Relaxed structures from a DFT study of cyclo[C(CH2CH3)(SiCl3)CHCHCHCH] adsorbed on Ni/Si-terminated NiSi(111)

They can include metastable forms and reference structures, such as a clean host or a free molecule. Learned potentials proposed many of the starting structures, and made any amorphous part.

A slab (C7Cl3H9Ni56Si65), relaxed in rev-vdW-DF2 with the first 68 atoms held:
140
Lattice="12.7812 0 0 -2.3901 12.0786 0 0 0 27.5" pbc="T T F"
Si 12.391 1.375 6
Si 5.402 4.395 6
Si 11.195 7.415 6
Si 4.207 10.434 6
Ni 7.761 0.351 6.214
Ni 0.773 3.371 6.214
Ni 6.566 6.391 6.214
Ni -0.422 9.41 6.214
Si 2.795 2.331 6.349
Si 8.588 5.351 6.349
Si 1.6 8.37 6.349
Si 7.393 11.39 6.349
Si 8.068 2.721 6.425
Si 1.08 5.741 6.425
Si 6.873 8.76 6.425
Si -0.115 11.78 6.425
Ni 10.09 1.681 6.56
Ni 3.102 4.701 6.56
Ni 8.895 7.721 6.56
Ni 1.907 10.74 6.56
Si 5.46 0.657 6.774
Si 11.253 3.677 6.774
Si 4.265 6.697 6.774
Si 10.058 9.716 6.774
Ni 4.741 2.824 7.511
Ni 10.534 5.844 7.511
Ni 3.546 8.863 7.511
Ni 9.339 11.883 7.511
Ni 1.213 1.257 7.78
Ni 7.007 4.277 7.78
Ni 0.018 7.296 7.78
Ni 5.811 10.316 7.78
Si 7.483 0.404 8.517
Si 0.494 3.424 8.517
Si 6.288 6.443 8.517
Si -0.701 9.463 8.517
Ni 8.646 2.4 8.731
Ni 1.658 5.42 8.731
Ni 7.451 8.439 8.731
Ni 0.463 11.459 8.731
Si 10.668 1.36 8.866
Si 3.16 1.75 8.942
Si 3.68 4.379 8.866
Si 8.953 4.77 8.942
Si 9.473 7.399 8.866
Si 1.965 7.789 8.942
Si 2.485 10.419 8.866
Si 7.758 10.809 8.942
Ni 5.182 0.71 9.077
Ni 10.975 3.73 9.077
Ni 3.987 6.749 9.077
Ni 9.78 9.769 9.077
Si 6.345 2.706 9.291
Si -0.643 5.725 9.291
Si 5.15 8.745 9.291
Si -1.838 11.765 9.291
Ni -0.167 1.853 10.028
Ni 5.627 4.873 10.028
Ni -1.362 7.892 10.028
Ni 4.432 10.912 10.028
Ni 9.087 0.286 10.296
Ni 2.099 3.305 10.296
Ni 7.892 6.325 10.296
Ni 0.903 9.345 10.296
Si 8.368 2.453 11.033
Si 1.38 5.472 11.033
Si 7.173 8.492 11.033
Si 0.185 11.512 11.033
Ni 9.523 4.463 11.237
Ni 2.546 7.463 11.228
Ni 8.332 10.476 11.2
Ni 3.727 1.434 11.252
Si 5.727 0.353 11.415
Si 11.53 3.386 11.411
Si 4.036 3.801 11.418
Si 4.562 6.425 11.415
Si 10.349 9.425 11.411
Si 11.011 0.772 11.495
Si 9.829 6.824 11.473
Si 2.854 9.805 11.494
Ni 6.062 2.739 11.569
Ni -0.935 5.769 11.578
Ni 4.888 8.776 11.586
Ni -2.136 11.798 11.567
Si 1.429 1.721 11.796
Si 7.245 4.738 11.793
Si 0.262 7.76 11.792
Si 6.044 10.789 11.759
Ni 7.676 0.878 12.508
Ni 0.681 3.907 12.541
Ni -0.499 9.949 12.554
Ni 6.445 6.962 12.665
Ni 2.938 5.299 12.826
Ni 8.737 8.393 12.836
Ni 1.756 11.344 12.849
Ni 9.933 2.35 12.854
Si 3.354 1.285 13.645
Ni 4.48 3.375 13.608
Si 9.187 4.418 13.625
Si 2.25 7.364 13.634
Si 7.996 10.47 13.566
Ni 11.488 0.479 13.729
Ni 10.292 6.514 13.7
Ni 3.405 9.452 13.723
Si 6.413 2.268 13.919
Si -0.556 5.38 13.945
Ni 5.659 10.759 13.93
Si -1.761 11.406 13.938
Ni 1.024 1.608 13.992
Si 11.879 2.855 14.021
Ni 6.842 4.532 14.004
Si 4.887 5.702 13.951
Ni -0.143 7.653 13.973
Si 10.689 8.872 13.995
Si 3.691 11.869 14.025
Si 9.268 0.566 14.244
Si 2.303 3.499 14.209
Si 5.508 8.521 14.172
Si 1.16 9.523 14.207
Si 8.078 6.612 14.284
H 7.853 9.16 15.644
C 5.102 6.276 15.751
C 6.394 5.451 15.854
C 5.498 7.742 15.991
C 7.511 6.449 16.127
H 4.281 5.907 16.381
H 6.339 4.564 16.498
H 4.717 8.32 16.515
H 8.349 6.015 16.693
C 7.678 8.968 16.717
C 6.842 7.678 16.778
H 9.659 8.106 17.069
H 7.076 9.819 17.076
H 9.582 9.877 17.182
C 9.039 8.949 17.413
H 8.957 8.883 18.507
Si 6.466 7.303 18.629
Cl 4.793 6.15 18.991
Cl 8.033 6.296 19.516
Cl 6.143 9.063 19.651

A slab (C7Cl3H9Ni56Si65), relaxed in rev-vdW-DF2 with the first 68 atoms held:
140
Lattice="12.7812 0 0 -2.3901 12.0786 0 0 0 27.5" pbc="T T F"
Si 12.391 1.375 6
Si 5.402 4.395 6
Si 11.195 7.415 6
Si 4.207 10.434 6
Ni 7.761 0.351 6.214
Ni 0.773 3.371 6.214
Ni 6.566 6.391 6.214
Ni -0.422 9.41 6.214
Si 2.795 2.331 6.349
Si 8.588 5.351 6.349
Si 1.6 8.37 6.349
Si 7.393 11.39 6.349
Si 8.068 2.721 6.425
Si 1.08 5.741 6.425
Si 6.873 8.76 6.425
Si -0.115 11.78 6.425
Ni 10.09 1.681 6.56
Ni 3.102 4.701 6.56
Ni 8.895 7.721 6.56
Ni 1.907 10.74 6.56
Si 5.46 0.657 6.774
Si 11.253 3.677 6.774
Si 4.265 6.697 6.774
Si 10.058 9.716 6.774
Ni 4.741 2.824 7.511
Ni 10.534 5.844 7.511
Ni 3.546 8.863 7.511
Ni 9.339 11.883 7.511
Ni 1.213 1.257 7.78
Ni 7.007 4.277 7.78
Ni 0.018 7.296 7.78
Ni 5.811 10.316 7.78
Si 7.483 0.404 8.517
Si 0.494 3.424 8.517
Si 6.288 6.443 8.517
Si -0.701 9.463 8.517
Ni 8.646 2.4 8.731
Ni 1.658 5.42 8.731
Ni 7.451 8.439 8.731
Ni 0.463 11.459 8.731
Si 10.668 1.36 8.866
Si 3.16 1.75 8.942
Si 3.68 4.379 8.866
Si 8.953 4.77 8.942
Si 9.473 7.399 8.866
Si 1.965 7.789 8.942
Si 2.485 10.419 8.866
Si 7.758 10.809 8.942
Ni 5.182 0.71 9.077
Ni 10.975 3.73 9.077
Ni 3.987 6.749 9.077
Ni 9.78 9.769 9.077
Si 6.345 2.706 9.291
Si -0.643 5.725 9.291
Si 5.15 8.745 9.291
Si -1.838 11.765 9.291
Ni -0.167 1.853 10.028
Ni 5.627 4.873 10.028
Ni -1.362 7.892 10.028
Ni 4.432 10.912 10.028
Ni 9.087 0.286 10.296
Ni 2.099 3.305 10.296
Ni 7.892 6.325 10.296
Ni 0.903 9.345 10.296
Si 8.368 2.453 11.033
Si 1.38 5.472 11.033
Si 7.173 8.492 11.033
Si 0.185 11.512 11.033
Ni 3.735 1.419 11.219
Ni 9.524 4.437 11.231
Ni 2.524 7.483 11.245
Ni 8.339 10.49 11.237
Si 5.755 0.368 11.42
Si 11.528 3.363 11.417
Si 4.536 6.406 11.417
Si 9.834 6.802 11.45
Si 10.346 9.434 11.398
Si 11.039 0.746 11.505
Si 4.02 3.797 11.499
Si 2.838 9.845 11.478
Ni 6.05 2.743 11.573
Ni -0.937 5.74 11.559
Ni 4.857 8.79 11.587
Ni -2.097 11.796 11.586
Si 1.446 1.736 11.769
Si 7.235 4.739 11.789
Si 0.236 7.756 11.775
Si 6.054 10.779 11.79
Ni 0.683 3.92 12.527
Ni 6.478 6.917 12.529
Ni 7.7 0.881 12.554
Ni -0.537 9.974 12.626
Ni 8.705 8.311 12.807
Ni 1.742 11.409 12.839
Ni 9.95 2.291 12.858
Ni 2.943 5.38 12.87
Si 3.402 1.395 13.607
Si 9.188 4.337 13.633
Si 2.199 7.464 13.623
Si 8.106 10.398 13.643
Ni 4.506 3.495 13.726
Ni 10.286 6.445 13.672
Ni 3.302 9.539 13.714
Ni 11.603 0.409 13.753
Ni 1.054 1.698 13.931
Si 6.421 2.328 13.939
Si -0.566 5.34 13.922
Si 10.627 8.791 13.901
Si 11.876 2.831 14.033
Ni 6.833 4.61 13.978
Si 4.909 5.869 14.033
Ni -0.166 7.642 13.955
Si 5.227 8.374 13.951
Ni 5.682 10.649 13.98
Si 3.721 11.88 14.016
Si -1.501 11.486 14.137
Si 9.35 0.463 14.22
Si 2.286 3.576 14.238
Si 8.074 6.519 14.231
Si 1.065 9.675 14.281
H 0.299 7.555 16.011
C 0.551 10.329 16.048
C -0.778 11.124 15.953
H 1.386 11.026 16.244
H 1.734 0.076 16.334
H 1.922 7.927 16.613
C -1.732 10.352 16.798
C 0.863 7.878 16.922
H 9.988 10.603 16.867
C 0.351 9.298 17.224
H 0.949 5.818 17.549
C -1.132 9.361 17.478
C 0.682 6.795 17.98
H -1.636 8.683 18.168
H -0.358 6.73 18.331
Cl 3.278 9.783 18.488
Si 1.25 10.046 18.728
H 1.326 6.956 18.855
Cl 0.89 12.067 18.872
Cl 0.665 9.219 20.517

A slab (C7Cl3H9Ni56Si65), relaxed in rev-vdW-DF2 with the first 68 atoms held:
140
Lattice="12.7812 0 0 -2.3901 12.0786 0 0 0 27.5" pbc="T T F"
Si 12.391 1.375 6
Si 5.402 4.395 6
Si 11.195 7.415 6
Si 4.207 10.434 6
Ni 7.761 0.351 6.214
Ni 0.773 3.371 6.214
Ni 6.566 6.391 6.214
Ni -0.422 9.41 6.214
Si 2.795 2.331 6.349
Si 8.588 5.351 6.349
Si 1.6 8.37 6.349
Si 7.393 11.39 6.349
Si 8.068 2.721 6.425
Si 1.08 5.741 6.425
Si 6.873 8.76 6.425
Si -0.115 11.78 6.425
Ni 10.09 1.681 6.56
Ni 3.102 4.701 6.56
Ni 8.895 7.721 6.56
Ni 1.907 10.74 6.56
Si 5.46 0.657 6.774
Si 11.253 3.677 6.774
Si 4.265 6.697 6.774
Si 10.058 9.716 6.774
Ni 4.741 2.824 7.511
Ni 10.534 5.844 7.511
Ni 3.546 8.863 7.511
Ni 9.339 11.883 7.511
Ni 1.213 1.257 7.78
Ni 7.007 4.277 7.78
Ni 0.018 7.296 7.78
Ni 5.811 10.316 7.78
Si 7.483 0.404 8.517
Si 0.494 3.424 8.517
Si 6.288 6.443 8.517
Si -0.701 9.463 8.517
Ni 8.646 2.4 8.731
Ni 1.658 5.42 8.731
Ni 7.451 8.439 8.731
Ni 0.463 11.459 8.731
Si 10.668 1.36 8.866
Si 3.16 1.75 8.942
Si 3.68 4.379 8.866
Si 8.953 4.77 8.942
Si 9.473 7.399 8.866
Si 1.965 7.789 8.942
Si 2.485 10.419 8.866
Si 7.758 10.809 8.942
Ni 5.182 0.71 9.077
Ni 10.975 3.73 9.077
Ni 3.987 6.749 9.077
Ni 9.78 9.769 9.077
Si 6.345 2.706 9.291
Si -0.643 5.725 9.291
Si 5.15 8.745 9.291
Si -1.838 11.765 9.291
Ni -0.167 1.853 10.028
Ni 5.627 4.873 10.028
Ni -1.362 7.892 10.028
Ni 4.432 10.912 10.028
Ni 9.087 0.286 10.296
Ni 2.099 3.305 10.296
Ni 7.892 6.325 10.296
Ni 0.903 9.345 10.296
Si 8.368 2.453 11.033
Si 1.38 5.472 11.033
Si 7.173 8.492 11.033
Si 0.185 11.512 11.033
Ni 3.741 1.43 11.236
Ni 9.527 4.439 11.221
Ni 2.536 7.458 11.233
Ni 8.316 10.504 11.247
Si 5.749 0.377 11.397
Si 11.546 3.386 11.422
Si 4.541 6.384 11.417
Si 10.329 9.426 11.415
Si 2.847 9.822 11.448
Si 11.019 0.787 11.479
Si 4.051 3.766 11.504
Si 9.813 6.817 11.498
Ni 6.086 2.737 11.586
Ni -0.938 5.762 11.572
Ni 4.859 8.761 11.561
Ni -2.132 11.81 11.585
Si 1.457 1.72 11.79
Si 7.238 4.758 11.769
Si 0.246 7.758 11.789
Si 6.03 10.777 11.776
Ni 6.476 6.943 12.531
Ni -0.51 9.935 12.525
Ni 7.647 0.913 12.631
Ni 0.711 3.9 12.554
Ni 9.922 2.348 12.845
Ni 1.717 11.328 12.809
Ni 2.962 5.309 12.857
Ni 8.737 8.403 12.869
Si 3.512 1.34 13.642
Si 9.191 4.415 13.609
Si 2.196 7.352 13.635
Si 7.984 10.481 13.628
Ni 11.483 0.479 13.711
Ni 4.619 3.429 13.75
Ni 10.3 6.514 13.726
Ni 3.296 9.457 13.668
Ni 6.848 4.731 13.933
Si -0.567 5.347 13.939
Si 5.228 8.36 13.93
Si -1.76 11.394 13.944
Si 3.645 11.793 13.894
Ni 1.084 1.591 13.979
Si 11.904 2.819 14.016
Si 4.885 5.853 14.034
Ni -0.157 7.629 13.978
Si 10.702 8.891 14.031
Ni 5.629 10.656 13.958
Si 6.706 2.45 14.119
Si 2.365 3.48 14.219
Si 8.082 6.604 14.239
Si 1.085 9.536 14.23
Si 9.246 0.607 14.3
C 7.375 2.042 15.938
C 8.726 1.284 16.064
H 9.544 2.003 16.249
H 6.249 10.532 16.163
H 7.45 3.06 16.363
H 8.711 11.411 16.444
C 6.413 1.213 16.721
H 5.34 1.413 16.742
H 8.427 9.687 16.777
C 8.192 10.709 17.114
C 6.681 10.919 17.116
C 8.532 0.279 17.261
C 7.034 0.257 17.431
H 6.226 10.299 17.907
H 8.623 10.831 18.118
H 4.153 11.62 18.094
Cl 11.222 1.686 18.531
Si 9.256 1.132 18.809
Cl 8.234 2.857 19.258
Cl 6.748 11.955 20.434

A slab (C7Cl3H9Ni56Si65), relaxed in rev-vdW-DF2 with the first 68 atoms held:
140
Lattice="12.7812 0 0 -2.3901 12.0786 0 0 0 27.5" pbc="T T F"
Si 12.391 1.375 6
Si 5.402 4.395 6
Si 11.195 7.415 6
Si 4.207 10.434 6
Ni 7.761 0.351 6.214
Ni 0.773 3.371 6.214
Ni 6.566 6.391 6.214
Ni -0.422 9.41 6.214
Si 2.795 2.331 6.349
Si 8.588 5.351 6.349
Si 1.6 8.37 6.349
Si 7.393 11.39 6.349
Si 8.068 2.721 6.425
Si 1.08 5.741 6.425
Si 6.873 8.76 6.425
Si -0.115 11.78 6.425
Ni 10.09 1.681 6.56
Ni 3.102 4.701 6.56
Ni 8.895 7.721 6.56
Ni 1.907 10.74 6.56
Si 5.46 0.657 6.774
Si 11.253 3.677 6.774
Si 4.265 6.697 6.774
Si 10.058 9.716 6.774
Ni 4.741 2.824 7.511
Ni 10.534 5.844 7.511
Ni 3.546 8.863 7.511
Ni 9.339 11.883 7.511
Ni 1.213 1.257 7.78
Ni 7.007 4.277 7.78
Ni 0.018 7.296 7.78
Ni 5.811 10.316 7.78
Si 7.483 0.404 8.517
Si 0.494 3.424 8.517
Si 6.288 6.443 8.517
Si -0.701 9.463 8.517
Ni 8.646 2.4 8.731
Ni 1.658 5.42 8.731
Ni 7.451 8.439 8.731
Ni 0.463 11.459 8.731
Si 10.668 1.36 8.866
Si 3.16 1.75 8.942
Si 3.68 4.379 8.866
Si 8.953 4.77 8.942
Si 9.473 7.399 8.866
Si 1.965 7.789 8.942
Si 2.485 10.419 8.866
Si 7.758 10.809 8.942
Ni 5.182 0.71 9.077
Ni 10.975 3.73 9.077
Ni 3.987 6.749 9.077
Ni 9.78 9.769 9.077
Si 6.345 2.706 9.291
Si -0.643 5.725 9.291
Si 5.15 8.745 9.291
Si -1.838 11.765 9.291
Ni -0.167 1.853 10.028
Ni 5.627 4.873 10.028
Ni -1.362 7.892 10.028
Ni 4.432 10.912 10.028
Ni 9.087 0.286 10.296
Ni 2.099 3.305 10.296
Ni 7.892 6.325 10.296
Ni 0.903 9.345 10.296
Si 8.368 2.453 11.033
Si 1.38 5.472 11.033
Si 7.173 8.492 11.033
Si 0.185 11.512 11.033
Ni 3.728 1.431 11.245
Ni 9.521 4.464 11.241
Ni 2.541 7.461 11.215
Ni 8.329 10.48 11.217
Si 5.732 0.354 11.414
Si 11.531 3.387 11.413
Si 4.031 3.804 11.435
Si 4.543 6.411 11.416
Si 10.355 9.435 11.409
Si 11.01 0.778 11.496
Si 9.83 6.826 11.467
Si 2.858 9.804 11.496
Ni 6.054 2.738 11.563
Ni -0.936 5.767 11.578
Ni 4.889 8.771 11.579
Ni -2.134 11.803 11.57
Si 1.435 1.723 11.794
Si 7.243 4.732 11.79
Si 0.253 7.762 11.787
Si 6.041 10.791 11.768
Ni 7.675 0.889 12.518
Ni 0.688 3.907 12.539
Ni 6.419 6.948 12.636
Ni -0.493 9.951 12.553
Ni 8.735 8.409 12.824
Ni 1.767 11.349 12.848
Ni 9.935 2.357 12.862
Ni 2.953 5.311 12.855
Si 3.375 1.299 13.64
Ni 4.487 3.395 13.626
Si 9.172 4.426 13.63
Si 2.223 7.364 13.587
Si 8 10.46 13.606
Ni 11.492 0.479 13.726
Ni 10.3 6.517 13.69
Ni 3.438 9.439 13.72
Si 6.431 2.31 13.909
Si -0.545 5.381 13.942
Ni 5.66 10.758 13.942
Si -1.756 11.406 13.938
Ni 1.033 1.605 13.988
Si 11.889 2.856 14.024
Ni 6.823 4.595 13.994
Ni -0.141 7.657 13.972
Si 10.691 8.877 14.01
Si 3.696 11.882 14.027
Si 4.84 5.746 14.119
Si 9.273 0.566 14.24
Si 2.302 3.498 14.215
Si 8.087 6.653 14.205
Si 5.592 8.502 14.164
Si 1.17 9.531 14.195
C 6.491 5.513 15.847
H 3.394 8.086 15.771
C 7.282 6.833 15.909
C 6.215 7.946 16.002
C 5.04 5.908 16.064
H 6.885 4.68 16.438
H 4.403 5.119 16.498
H 6.606 8.863 16.466
H 8.007 6.871 16.74
C 5.065 7.262 16.79
C 3.72 8 16.823
H 4.474 10.049 16.956
H 2.962 7.369 17.317
H 2.738 9.873 17.276
C 3.721 9.402 17.432
H 3.912 9.395 18.514
Si 5.601 7.001 18.635
Cl 6.771 5.346 19.034
Cl 6.673 8.628 19.315
Cl 3.946 6.754 19.84
